Relaxed crystal structures

La4Ir6O19 (I23), no spin, relaxed in r2SCAN:
{"group": "I23", "cell": {"a": 9.074}, "sites": [["La", "8c", 0.158, 0.158, 0.158], ["Ir", "12e", 0.3404, 0.5, 0], ["O", "2a", 0, 0, 0], ["O", "12d", 0.3429, 0, 0], ["O", "24f", 0.0216, 0.3281, 0.712]]}

La4Ir6O19 (I23), relaxed in PBEsol:
{"group": "I23", "cell": {"a": 8.999}, "sites": [["La", "8c", 0.1577, 0.1577, 0.1577], ["Ir", "12e", 0.3468, 0.5, 0], ["O", "2a", 0, 0, 0], ["O", "12d", 0.334, 0, 0], ["O", "24f", 0.0242, 0.3313, 0.7148]]}

Sr4Pt6O19 (I23), relaxed in PBEsol:
{"group": "I23", "cell": {"a": 9.204}, "sites": [["Sr", "8c", 0.1497, 0.1497, 0.1497], ["Pt", "12e", 0.34, 0.5, 0], ["O", "2a", 0, 0, 0], ["O", "12d", 0.3551, 0, 0], ["O", "24f", 0.0076, 0.3314, 0.7105]]}
